Relaxed structures from a DFT study of these cases:
- tricarbonyl(trimethylenemethane)ruthenium adsorbed on a full inhibitor layer of butanethiol (bound by BuSH + OH* → C4H9S* + H2O; 3.1 per nm²) on amorphous Ta2O5 with 4.7 OH per nm²
- the reaction O-H* + Ru(tmm)(CO)3 → O-Ru(CO)3(tmm·H)* (Ru(tmm)(CO)3 = tricarbonyl(trimethylenemethane)ruthenium) at a full inhibitor layer of butanethiol (bound by BuSH + OH* → C4H9S* + H2O; 3.1 per nm²) on amorphous Ta2O5 with 4.7 OH per nm²
- the reaction Ru(tmm)(CO)3 → Ru(tmm)(CO)2* + CO (Ru(tmm)(CO)3 = tricarbonyl(trimethylenemethane)ruthenium) at a full inhibitor layer of butanethiol (bound by BuSH + OH* → C4H9S* + H2O; 3.1 per nm²) on amorphous Ta2O5 with 4.7 OH per nm²
- the reaction [C4H9S]* + Ru(tmm)(CO)3 → [C4H9S]Ru(tmm)(CO)2* + CO (Ru(tmm)(CO)3 = tricarbonyl(trimethylenemethane)ruthenium) at a full inhibitor layer of butanethiol (bound by BuSH + OH* → C4H9S* + H2O; 3.1 per nm²) on amorphous Ta2O5 with 4.7 OH per nm²
- tricarbonyl(trimethylenemethane)ruthenium adsorbed on a full inhibitor layer of butanethiol (bound by BuSH + OH* → C4H9S* + H2O; 3.1 per nm²), less one molecule per cell, on amorphous Ta2O5 with 4.7 OH per nm²
- the reaction O-H* + Ru(tmm)(CO)3 → O-Ru(CO)3(tmm·H)* (Ru(tmm)(CO)3 = tricarbonyl(trimethylenemethane)ruthenium) at a full inhibitor layer of butanethiol (bound by BuSH + OH* → C4H9S* + H2O; 3.1 per nm²), less one molecule per cell, on amorphous Ta2O5 with 4.7 OH per nm²
- the reaction [C4H9S]* + Ru(tmm)(CO)3 → [C4H9S]Ru(tmm)(CO)2* + CO (Ru(tmm)(CO)3 = tricarbonyl(trimethylenemethane)ruthenium) at a full inhibitor layer of butanethiol (bound by BuSH + OH* → C4H9S* + H2O; 3.1 per nm²), less one molecule per cell, on amorphous Ta2O5 with 4.7 OH per nm²
- the reaction Ru(tmm)(CO)3 → Ru(tmm)(CO)2* + CO (Ru(tmm)(CO)3 = tricarbonyl(trimethylenemethane)ruthenium) at a full inhibitor layer of butanethiol (bound by BuSH + OH* → C4H9S* + H2O; 3.1 per nm²), less one molecule per cell, on amorphous Ta2O5 with 4.7 OH per nm²

They can include metastable forms and reference structures, such as a clean host or a free molecule. Learned potentials proposed many of the starting structures, and made any amorphous part.

A slab (C23H50O65RuS4Ta24), relaxed in r2SCAN+rVV10 with the first 49 atoms held:
167
Lattice="11.1278 0 0 -0.443 11.4116 0 0 0 32.5" pbc="T T F"
H 3.724 9.519 6
H 2.882 7.387 6.176
O 2.842 9.295 6.318
O 2.924 6.495 6.567
H 0.595 9.244 6.573
H 1.854 0.684 7.546
O 0.745 9.534 7.479
H 6.773 5.905 7.679
O 9.882 7.999 7.74
O 7.698 6.181 7.752
O 4.599 10.291 7.785
O 2.536 0.328 8.125
O 4.84 5.154 8.054
Ta 2.679 9.712 8.248
Ta 3.183 6.081 8.387
O 7.596 0.341 8.471
O 9.711 10.951 8.577
H 5.228 4.593 8.747
O 1.61 5.16 8.701
O 10.525 2.332 8.774
O 10.202 5.142 8.752
Ta 9.133 6.652 8.841
O 3.209 7.957 8.753
Ta 5.841 0.005 9.033
O 1.934 2.64 8.963
Ta 10.502 9.309 9.037
O 4.866 1.625 9.154
Ta 9.224 1.087 9.33
Ta 0.371 3.85 9.551
O 7.918 2.576 9.663
O 1.227 9.525 9.707
Ta 3.028 1.444 9.814
O 8.508 8.423 9.819
O 3.427 10.754 9.916
O -0.254 7.551 10.129
O 3.652 5.793 10.381
O 8.093 5.995 10.474
O 5.946 4.169 10.618
O 5.814 10.594 10.649
Ta 7.89 4.029 10.814
O 9.86 3.814 10.904
O 9.649 0.663 11.041
O 5.704 8.032 10.97
O 10.435 9.963 11.014
O 1.763 1.004 11.234
O 3.557 2.826 11.165
O 1.224 3.877 11.188
Ta 7.494 7.897 11.373
O 2.809 8.551 11.393
Ta 4.314 4.609 11.554
Ta 0.803 8.425 11.562
Ta 4.366 9.517 11.56
Ta -0.221 11.393 12.234
O 1.306 6.813 12.504
O 7.643 9.388 12.51
O 3.778 11.161 12.532
O -0.048 2.025 12.582
O 7.994 3.501 12.588
Ta 1.945 2.719 12.709
O 10.211 8.054 12.703
O 1.008 9.975 12.718
O 2.902 4.612 12.939
O 5.354 5.534 12.875
Ta 9.997 3.565 13.007
O 9.951 5.396 13.013
O 7.694 6.793 12.994
O 4.849 8.943 13.293
O 9.691 10.983 13.64
O 3.573 2.283 13.658
O 1.636 0.861 13.77
O 0.784 3.925 13.853
Ta 3.495 0.381 14.09
Ta 1.695 5.792 14.092
Ta 9.618 7.017 14.089
Ta 8.127 10.173 14.221
O 7.457 0.291 14.3
Ta 6.489 5.899 14.311
O 2.974 7.185 14.56
O 9.37 3.125 14.79
O 0.106 6.604 14.942
Ta 4.144 8.533 15.05
O 8.643 8.452 14.963
O 3.046 10.065 15.037
O 6.288 4.218 15.197
O 8.32 5.657 15.168
O 4.943 0.831 15.338
O 5.639 7.151 15.294
O 6.116 9.713 15.486
H 1.965 2.695 15.873
Ta 8.001 3.776 15.906
Ta 6.611 0.432 16.078
S 2.568 4.988 16.229
H 6.399 9.167 16.233
H 1.838 0.56 16.392
O 7.305 2.141 16.56
C 1.721 3.423 16.647
H 0.639 3.579 16.623
S 8.634 11.011 16.615
H 10.332 8.572 16.942
H 3.354 0.546 17.338
C 2.266 0.461 17.396
H 4.869 6.269 17.379
H 7.952 8.822 17.417
S 3.945 8.491 17.513
H 1.592 10.855 17.717
O 5.602 11.142 17.736
C 8.642 9.596 17.769
H 0.256 6.54 17.935
C 10.036 9.005 17.902
H 5.104 10.305 17.897
C 2.175 2.933 18.012
H 3.269 2.949 18.048
S 8.571 4.639 18.025
H -0.374 9.807 18.107
C 4.869 7.035 18.151
H 0.592 1.484 18.286
C 1.685 1.519 18.328
H 5.901 7.343 18.342
H 9.468 1.858 18.467
H 8.268 9.97 18.723
H 1.824 3.635 18.777
H 7.188 2.885 18.942
C 0.249 7.102 18.873
H 9.232 7.294 18.936
H 1.142 7.732 18.869
C 10.112 7.944 18.996
H 5.153 4.557 19.163
H 3.211 6.155 19.179
C 8.128 3.338 19.252
H 1.962 1.287 19.362
C 9.212 2.295 19.437
C 4.23 6.481 19.411
O 4.918 1.849 19.588
H 0.339 6.387 19.694
H 10.121 2.771 19.822
H 9.91 11.222 19.838
H 7.934 0.635 19.898
C 5.044 5.309 19.953
H 10.071 8.433 19.976
H 1.808 10.598 19.981
H 7.948 3.889 20.178
H 6.057 5.659 20.187
H 4.155 7.262 20.177
C 4.817 0.955 20.294
H 2.55 8.947 20.286
O 6.326 9.106 20.317
C 8.755 1.181 20.378
C 2.364 9.95 20.647
C 9.887 0.226 20.736
C 5.521 9.795 20.754
H 3.429 4.26 20.947
C 4.413 4.675 21.184
H 10.669 0.743 21.298
H 8.34 1.617 21.295
H 9.091 10.805 21.348
Ru 4.189 10.922 21.532
H 5.028 3.864 21.578
H 2.123 0.839 21.811
H 4.281 5.411 21.981
C 2.308 10.188 22.054
C 2.682 0.153 22.436
H 3.387 8.367 22.529
C 3.198 9.388 22.837
C 5.789 0.258 22.853
H 2.749 0.41 23.485
O 6.471 0.695 23.663
H 3.291 9.592 23.897

A slab (C23H50O65RuS4Ta24), relaxed in r2SCAN+rVV10 with the first 49 atoms held:
167
Lattice="11.1278 0 0 -0.443 11.4116 0 0 0 32.5" pbc="T T F"
H 3.724 9.519 6
H 2.882 7.387 6.176
O 2.842 9.295 6.318
O 2.924 6.495 6.567
H 0.595 9.244 6.573
H 1.854 0.684 7.546
O 0.745 9.534 7.479
H 6.773 5.905 7.679
O 9.882 7.999 7.74
O 7.698 6.181 7.752
O 4.599 10.291 7.785
O 2.536 0.328 8.125
O 4.84 5.154 8.054
Ta 2.679 9.712 8.248
Ta 3.183 6.081 8.387
O 7.596 0.341 8.471
O 9.711 10.951 8.577
H 5.228 4.593 8.747
O 1.61 5.16 8.701
O 10.525 2.332 8.774
O 10.202 5.142 8.752
Ta 9.133 6.652 8.841
O 3.209 7.957 8.753
Ta 5.841 0.005 9.033
O 1.934 2.64 8.963
Ta 10.502 9.309 9.037
O 4.866 1.625 9.154
Ta 9.224 1.087 9.33
Ta 0.371 3.85 9.551
O 7.918 2.576 9.663
O 1.227 9.525 9.707
Ta 3.028 1.444 9.814
O 8.508 8.423 9.819
O 3.427 10.754 9.916
O -0.254 7.551 10.129
O 3.652 5.793 10.381
O 8.093 5.995 10.474
O 5.946 4.169 10.618
O 5.814 10.594 10.649
Ta 7.89 4.029 10.814
O 9.86 3.814 10.904
O 9.649 0.663 11.041
O 5.704 8.032 10.97
O 10.435 9.963 11.014
O 1.763 1.004 11.234
O 3.557 2.826 11.165
O 1.224 3.877 11.188
Ta 7.494 7.897 11.373
O 2.809 8.551 11.393
Ta 4.314 4.61 11.554
Ta 0.803 8.423 11.564
Ta 4.366 9.515 11.563
Ta -0.223 11.392 12.234
O 1.312 6.815 12.516
O 7.636 9.39 12.506
O 3.782 11.159 12.54
O -0.043 2.024 12.585
O 7.992 3.504 12.588
Ta 1.95 2.718 12.706
O 10.212 8.053 12.701
O 1.007 9.974 12.72
O 2.906 4.611 12.942
O 5.358 5.534 12.871
Ta 9.998 3.567 13.004
O 9.946 5.398 13.021
O 7.7 6.795 12.993
O 4.834 8.938 13.3
O 9.676 10.987 13.624
O 3.581 2.279 13.656
O 1.64 0.861 13.78
O 0.779 3.933 13.835
Ta 3.496 0.384 14.096
Ta 1.696 5.79 14.104
Ta 9.619 7.023 14.093
Ta 8.113 10.181 14.218
O 7.431 0.299 14.294
Ta 6.495 5.899 14.306
O 2.977 7.165 14.607
O 9.369 3.124 14.787
O 0.109 6.615 14.944
O 8.643 8.465 14.959
Ta 4.14 8.534 15.063
O 3.04 10.067 15.057
O 6.293 4.225 15.204
O 8.325 5.663 15.175
O 5.651 7.163 15.273
O 4.916 0.824 15.384
O 6.129 9.721 15.487
H 1.378 2.827 15.752
Ta 8.01 3.783 15.909
Ta 6.612 0.441 16.078
S 2.521 4.907 16.234
H 6.41 9.165 16.229
O 7.298 2.151 16.561
S 8.664 11.06 16.569
H 1.833 0.595 16.727
C 1.64 3.363 16.663
H 10.459 8.69 16.848
H 3.493 2.385 17.147
H 0.701 3.639 17.154
H 4.727 6.168 17.264
H 8.066 8.871 17.425
S 4.03 8.458 17.529
C 2.482 2.476 17.564
C 1.863 1.089 17.709
C 8.758 9.66 17.733
C 10.17 9.102 17.819
O 5.665 11.137 17.757
H 5.229 10.269 17.922
H 0.813 1.186 18.01
S 8.601 4.637 18.025
H 0.751 6.899 17.953
H -0.254 9.915 18.026
C 4.856 6.9 18.058
H 5.922 7.1 18.181
H 3.67 0.139 18.415
H 9.652 1.878 18.389
H 2.594 2.941 18.55
C 2.62 0.226 18.703
H 9.505 7.27 18.721
H 8.423 10.042 18.699
H 1.767 10.627 18.766
H 4.893 4.357 18.9
C 0.519 7.363 18.915
C 10.277 8.026 18.894
H 7.364 2.792 18.978
H 1.31 8.089 19.121
H 3.182 6.168 19.168
C 8.291 3.296 19.252
C 4.247 6.357 19.337
C 9.445 2.319 19.37
H 2.587 0.665 19.704
H 10.35 2.856 19.675
C 4.941 5.059 19.742
H 0.57 6.586 19.682
H 10.249 11.28 19.67
H 6.005 5.26 19.915
H 10.055 8.471 19.871
H 8.282 0.622 19.988
H 5.648 0.161 20.082
H 4.32 7.092 20.146
O 7.073 8.244 20.096
H 8.126 3.826 20.193
H 3.634 9.651 20.211
C 9.131 1.205 20.366
C 10.328 0.294 20.607
H 3.261 4.21 20.815
C 6.529 8.836 20.914
C 4.32 4.426 20.979
H 0.028 0.847 21.058
C 5.56 0.253 21.158
H 4.811 3.486 21.239
H 8.804 1.64 21.317
C 3.586 9.802 21.283
H 9.632 10.882 21.277
H 6.011 1.133 21.602
H 4.391 5.092 21.842
H 2.829 9.233 21.811
C 4.011 11.054 21.828
Ru 5.592 9.778 22.283
C 7.128 10.458 23.199
C 4.067 11.105 23.256
C 5.29 8.243 23.381
H 4.932 0.57 23.732
O 8.037 10.907 23.732
H 3.321 10.566 23.827
O 5.069 7.324 24.027

A slab (C23H50O65RuS4Ta24), relaxed in r2SCAN+rVV10 with the first 49 atoms held:
167
Lattice="11.1278 0 0 -0.443 11.4116 0 0 0 32.5" pbc="T T F"
H 3.724 9.519 6
H 2.882 7.387 6.176
O 2.842 9.295 6.318
O 2.924 6.495 6.567
H 0.595 9.244 6.573
H 1.854 0.684 7.546
O 0.745 9.534 7.479
H 6.773 5.905 7.679
O 9.882 7.999 7.74
O 7.698 6.181 7.752
O 4.599 10.291 7.785
O 2.536 0.328 8.125
O 4.84 5.154 8.054
Ta 2.679 9.712 8.248
Ta 3.183 6.081 8.387
O 7.596 0.341 8.471
O 9.711 10.951 8.577
H 5.228 4.593 8.747
O 1.61 5.16 8.701
O 10.525 2.332 8.774
O 10.202 5.142 8.752
Ta 9.133 6.652 8.841
O 3.209 7.957 8.753
Ta 5.841 0.005 9.033
O 1.934 2.64 8.963
Ta 10.502 9.309 9.037
O 4.866 1.625 9.154
Ta 9.224 1.087 9.33
Ta 0.371 3.85 9.551
O 7.918 2.576 9.663
O 1.227 9.525 9.707
Ta 3.028 1.444 9.814
O 8.508 8.423 9.819
O 3.427 10.754 9.916
O -0.254 7.551 10.129
O 3.652 5.793 10.381
O 8.093 5.995 10.474
O 5.946 4.169 10.618
O 5.814 10.594 10.649
Ta 7.89 4.029 10.814
O 9.86 3.814 10.904
O 9.649 0.663 11.041
O 5.704 8.032 10.97
O 10.435 9.963 11.014
O 1.763 1.004 11.234
O 3.557 2.826 11.165
O 1.224 3.877 11.188
Ta 7.494 7.897 11.373
O 2.809 8.551 11.393
Ta 4.317 4.612 11.556
Ta 0.805 8.427 11.562
Ta 4.369 9.519 11.556
Ta -0.227 11.396 12.233
O 1.288 6.811 12.506
O 7.657 9.388 12.506
O 3.771 11.157 12.521
O -0.052 2.024 12.573
O 7.99 3.495 12.583
Ta 1.946 2.714 12.71
O 10.213 8.059 12.717
O 1.008 9.979 12.718
O 5.352 5.549 12.874
Ta 9.998 3.565 12.997
O 2.91 4.598 12.957
O 9.928 5.399 13.018
O 7.688 6.802 13.005
O 4.888 8.955 13.283
O 3.57 2.258 13.646
O 9.684 10.99 13.641
O 1.615 0.861 13.768
O 0.769 3.929 13.835
Ta 3.466 0.355 14.079
Ta 1.7 5.789 14.09
Ta 9.617 7.015 14.093
Ta 8.128 10.167 14.222
O 7.418 0.254 14.288
Ta 6.485 5.902 14.323
O 3.051 7.138 14.459
O 9.361 3.106 14.774
O 0.11 6.594 14.944
Ta 4.158 8.507 15.021
O 8.644 8.452 14.973
O 3.03 10.018 14.969
O 6.28 4.205 15.167
O 8.305 5.653 15.184
O 4.897 0.788 15.351
O 5.636 7.123 15.356
O 6.108 9.683 15.507
H 0.708 2.484 15.846
Ta 7.99 3.75 15.883
Ta 6.577 0.405 16.066
H 1.545 0.148 16.27
S 2.49 5.035 16.274
H 6.39 9.145 16.26
O 7.295 2.105 16.51
H 3.049 2.278 16.626
S 8.627 11.025 16.616
H 0.157 4.72 16.76
C 0.966 2.713 16.884
H 10.555 8.839 16.952
C 1.066 4.214 17.087
C 2.028 0.45 17.207
C 2.226 1.956 17.274
H 8.1 8.774 17.334
H 2.519 11.308 17.309
H 0.123 2.35 17.49
S 3.764 8.582 17.452
H 4.94 6.471 17.634
C 8.703 9.589 17.744
O 5.574 11.129 17.741
C 10.136 9.114 17.926
H 5.049 10.301 17.865
H 1.359 0.114 18.002
S 8.624 4.541 18.006
H 0.88 7.049 18.009
H 1.191 4.438 18.151
H 2.525 2.241 18.291
O 5.244 3.38 18.272
H -0.38 9.938 18.302
H 9.157 2.213 18.402
C 4.505 7.168 18.351
H 9.546 7.141 18.546
H 8.261 9.906 18.691
H 3.665 6.657 18.829
C 10.227 7.931 18.882
H 6.38 8.082 18.866
C 8.783 3.018 19.033
C 0.513 7.376 18.985
C 5.02 2.929 19.299
H 3.589 11.395 19.308
H 7.781 2.743 19.374
C 5.521 7.633 19.379
H 1.208 8.137 19.351
H 10.205 0.584 19.456
H 6.412 5.694 19.656
H 0.553 6.523 19.668
H 10.676 3.652 19.832
H 9.874 8.242 19.872
H 6.382 0.191 20.005
H 0.566 1.341 20.016
H 5.084 8.428 19.996
C 9.711 3.292 20.205
C 3.734 0.241 20.315
C 10.724 0.955 20.343
C 6.009 6.501 20.278
H 2.683 0.121 20.552
H 7.941 7.362 20.717
H 9.289 4.096 20.816
H 5.154 6.08 20.822
H 10.905 0.099 20.997
C 6.039 0.447 21
Ru 4.612 2.183 21.019
C 9.931 2.043 21.06
C 2.968 3.136 21.214
O 1.963 3.677 21.32
C 7.072 6.979 21.256
C 4.693 0.132 21.368
H 8.961 1.65 21.383
H 6.787 0.492 21.783
H 7.412 6.177 21.911
H 6.689 7.786 21.886
H 10.463 2.34 21.968
C 5.738 3.324 22.056
C 4.27 0.66 22.629
O 6.448 3.936 22.714
H 3.232 0.554 22.916
H 4.986 0.71 23.44

A slab (C16H44O62S4Ta24), relaxed in r2SCAN+rVV10 with the first 49 atoms held:
150
Lattice="11.1278 0 0 -0.443 11.4116 0 0 0 30" pbc="T T F"
H 3.724 9.519 6
H 2.882 7.387 6.176
O 2.842 9.295 6.318
O 2.924 6.495 6.567
H 0.595 9.244 6.573
H 1.854 0.684 7.546
O 0.745 9.534 7.479
H 6.773 5.905 7.679
O 9.882 7.999 7.74
O 7.698 6.181 7.752
O 4.599 10.291 7.785
O 2.536 0.328 8.125
O 4.84 5.154 8.054
Ta 2.679 9.712 8.248
Ta 3.183 6.081 8.387
O 7.596 0.341 8.471
O 9.711 10.951 8.577
H 5.228 4.593 8.747
O 1.61 5.16 8.701
O 10.525 2.332 8.774
O 10.202 5.142 8.752
Ta 9.133 6.652 8.841
O 3.209 7.957 8.753
Ta 5.841 0.005 9.033
O 1.934 2.64 8.963
Ta 10.502 9.309 9.037
O 4.866 1.625 9.154
Ta 9.224 1.087 9.33
Ta 0.371 3.85 9.551
O 7.918 2.576 9.663
O 1.227 9.525 9.707
Ta 3.028 1.444 9.814
O 8.508 8.423 9.819
O 3.427 10.754 9.916
O -0.254 7.551 10.129
O 3.652 5.793 10.381
O 8.093 5.995 10.474
O 5.946 4.169 10.618
O 5.814 10.594 10.649
Ta 7.89 4.029 10.814
O 9.86 3.814 10.904
O 9.649 0.663 11.041
O 5.704 8.032 10.97
O 10.435 9.963 11.014
O 1.763 1.004 11.234
O 3.557 2.826 11.165
O 1.224 3.877 11.188
Ta 7.494 7.897 11.373
O 2.809 8.551 11.393
Ta 4.313 4.609 11.553
Ta 0.805 8.422 11.562
Ta 4.367 9.517 11.56
Ta -0.221 11.395 12.23
O 1.308 6.809 12.503
O 7.647 9.387 12.508
O 3.771 11.164 12.524
O -0.05 2.029 12.579
O 7.995 3.502 12.589
Ta 1.943 2.72 12.708
O 10.219 8.056 12.712
O 1.011 9.978 12.715
O 2.9 4.613 12.934
O 5.352 5.544 12.87
Ta 9.997 3.566 13.009
O 9.951 5.398 13.019
O 7.699 6.795 12.996
O 4.849 8.952 13.296
O 9.69 10.989 13.638
O 3.569 2.28 13.654
O 1.627 0.863 13.771
O 0.786 3.923 13.861
Ta 3.482 0.377 14.081
Ta 1.696 5.789 14.093
Ta 9.621 7.018 14.095
Ta 8.129 10.179 14.217
O 7.443 0.282 14.29
Ta 6.486 5.906 14.307
O 2.965 7.194 14.555
O 9.371 3.127 14.792
O 0.11 6.599 14.95
O 8.646 8.458 14.963
O 3.029 10.065 15.032
Ta 4.136 8.538 15.052
O 6.285 4.217 15.178
O 8.317 5.662 15.178
O 4.929 0.83 15.329
O 5.631 7.155 15.29
O 6.103 9.716 15.503
H 1.954 2.703 15.867
Ta 7.993 3.779 15.896
Ta 6.593 0.43 16.072
S 2.647 4.986 16.198
H 6.377 9.176 16.258
H 1.615 0.524 16.524
O 7.297 2.138 16.533
S 8.624 11.024 16.611
C 1.872 3.408 16.695
H 0.806 3.578 16.878
H 10.506 8.825 16.891
H 3.274 0.349 17.162
H 8.05 8.78 17.313
C 2.216 0.401 17.432
H 4.904 6.304 17.38
S 3.939 8.507 17.513
H 3.627 2.753 17.734
C 8.676 9.578 17.723
O 5.572 11.189 17.745
C 2.557 2.872 17.943
H 0.794 6.961 17.864
C 10.099 9.067 17.878
H 5.072 10.363 17.935
H 1.509 10.841 17.851
S 8.505 4.602 18.047
C 4.882 7.066 18.156
H 10.731 9.863 18.282
C 1.983 1.538 18.419
H 9.463 7.088 18.387
H 5.908 7.386 18.358
H 9.529 1.862 18.482
H 0.912 1.649 18.617
H 2.474 3.622 18.737
H 8.255 9.895 18.68
C 10.158 7.839 18.774
H 7.19 2.761 18.897
C 0.427 7.242 18.855
H 5.055 4.539 19.084
C 8.093 3.265 19.242
H 3.207 6.208 19.169
H 1.141 7.955 19.276
H 2.451 1.283 19.376
C 9.232 2.286 19.447
C 4.237 6.494 19.405
H 0.439 6.345 19.479
H 10.104 2.817 19.844
H 9.797 8.102 19.777
H 10.004 11.251 19.799
H 8.017 0.583 19.919
C 5.012 5.275 19.895
H 6.049 5.565 20.098
H 7.856 3.792 20.169
H 4.186 7.253 20.194
C 8.828 1.153 20.386
C 10 0.238 20.713
H 3.366 4.332 20.943
C 4.396 4.643 21.135
H 10.783 0.78 21.247
H 8.416 1.571 21.312
H 9.249 10.806 21.333
H 4.954 3.761 21.455
H 4.377 5.349 21.968

A slab (C23H50O65RuS4Ta24), relaxed in r2SCAN+rVV10 with the first 49 atoms held:
167
Lattice="11.1278 0 0 -0.443 11.4116 0 0 0 32.5" pbc="T T F"
H 3.724 9.519 6
H 2.882 7.387 6.176
O 2.842 9.295 6.318
O 2.924 6.495 6.567
H 0.595 9.244 6.573
H 1.854 0.684 7.546
O 0.745 9.534 7.479
H 6.773 5.905 7.679
O 9.882 7.999 7.74
O 7.698 6.181 7.752
O 4.599 10.291 7.785
O 2.536 0.328 8.125
O 4.84 5.154 8.054
Ta 2.679 9.712 8.248
Ta 3.183 6.081 8.387
O 7.596 0.341 8.471
O 9.711 10.951 8.577
H 5.228 4.593 8.747
O 1.61 5.16 8.701
O 10.525 2.332 8.774
O 10.202 5.142 8.752
Ta 9.133 6.652 8.841
O 3.209 7.957 8.753
Ta 5.841 0.005 9.033
O 1.934 2.64 8.963
Ta 10.502 9.309 9.037
O 4.866 1.625 9.154
Ta 9.224 1.087 9.33
Ta 0.371 3.85 9.551
O 7.918 2.576 9.663
O 1.227 9.525 9.707
Ta 3.028 1.444 9.814
O 8.508 8.423 9.819
O 3.427 10.754 9.916
O -0.254 7.551 10.129
O 3.652 5.793 10.381
O 8.093 5.995 10.474
O 5.946 4.169 10.618
O 5.814 10.594 10.649
Ta 7.89 4.029 10.814
O 9.86 3.814 10.904
O 9.649 0.663 11.041
O 5.704 8.032 10.97
O 10.435 9.963 11.014
O 1.763 1.004 11.234
O 3.557 2.826 11.165
O 1.224 3.877 11.188
Ta 7.494 7.897 11.373
O 2.809 8.551 11.393
Ta 4.323 4.621 11.562
Ta 0.8 8.423 11.563
Ta 4.377 9.506 11.605
Ta -0.218 11.402 12.224
O -0.03 2.022 12.546
O 1.279 6.799 12.497
O 7.697 9.401 12.473
O 8.001 3.492 12.58
O 3.803 11.145 12.558
Ta 1.971 2.704 12.695
O 10.209 8.083 12.721
O 0.998 9.985 12.719
Ta 10.035 3.575 12.95
O 2.91 4.589 12.948
O 5.338 5.564 12.886
O 9.938 5.419 12.977
O 7.667 6.805 12.988
O 4.836 8.928 13.37
O 3.6 2.25 13.629
O 9.694 11.117 13.681
O 1.631 0.878 13.784
O 0.765 3.926 13.786
Ta 3.478 0.365 14.107
Ta 1.68 5.774 14.086
Ta 9.615 6.994 14.075
Ta 8.198 10.151 14.191
Ta 6.459 5.955 14.34
O 6.747 11.272 14.393
O 3.015 7.031 14.559
O 9.415 3.126 14.724
O 0.1 6.622 14.939
O 8.578 8.426 14.925
O 2.89 9.987 14.962
O 8.298 5.663 15.145
Ta 4.04 8.508 15.117
O 6.256 4.261 15.204
O 5.615 7.186 15.36
O 4.752 0.782 15.509
H 0.605 3.115 15.736
Ta 7.996 3.724 15.794
H 0.748 0.711 16.115
O 7.361 2.025 16.214
O 5.489 9.728 16.153
Ta 6.44 0.315 16.263
S 2.306 4.758 16.255
C 1.133 3.4 16.642
H 2.77 2.04 16.655
S 8.415 10.796 16.716
H 5.248 9.429 17.05
H 7.764 8.51 17.092
C 1.041 0.89 17.155
C 1.843 2.186 17.222
H 0.395 3.812 17.332
H 10.199 8.444 17.295
H 0.969 10.162 17.357
H 2.429 11.133 17.355
H 4.46 6.063 17.536
S 3.341 8.214 17.489
H 4.534 2.144 17.626
H 0.106 0.973 17.712
H 9.805 2.243 17.705
C 8.263 9.264 17.701
C 1.388 11.111 17.69
H 5.85 3.291 17.972
S 8.677 4.362 17.964
O 6.131 0.327 18.061
C 9.626 8.785 18.165
H 2.152 2.39 18.254
C 4.914 2.873 18.333
C 4.281 6.849 18.271
H 4.177 3.684 18.369
C 9.327 2.739 18.549
H 0.158 6.575 18.543
H 5.251 7.241 18.593
H 7.617 9.501 18.551
H 10.187 9.62 18.594
H 8.471 2.128 18.839
H 8.819 6.904 18.825
H 1.398 11.093 18.785
H 2.747 5.603 19.086
C 9.522 7.66 19.187
H -0.018 3.613 19.375
H 3.393 0.979 19.541
C 3.499 6.306 19.462
C -0.253 7.014 19.456
C 5.053 2.33 19.712
C 10.315 2.929 19.69
H 0.469 7.753 19.811
H 10.796 1.959 19.871
H 2.944 7.116 19.943
H 6.943 3.289 19.975
H 5.109 4.977 20.001
Ru 6.179 0.361 20.132
H 9.098 8.057 20.117
C 8.079 0.018 20.183
C 4.159 1.348 20.21
H 10.802 6.225 20.209
C 5.121 9.959 20.24
O 8.749 11.242 20.353
C 6.203 2.657 20.451
C 4.393 5.635 20.5
O 4.77 8.917 20.539
H 9.172 4.379 20.795
C 9.7 3.437 20.986
H 3.014 4.053 21.042
H 4.995 6.399 21.003
H 3.898 1.341 21.263
H 8.944 2.724 21.334
H 6.171 2.723 21.532
C 3.584 4.852 21.524
H 0.372 4.37 21.747
C 6.17 0.375 21.996
H 2.866 5.504 22.03
C 10.75 3.645 22.069
H 0.143 2.71 22.292
H 4.218 4.398 22.29
H 10.306 4.011 22.996
O 6.16 0.373 23.141
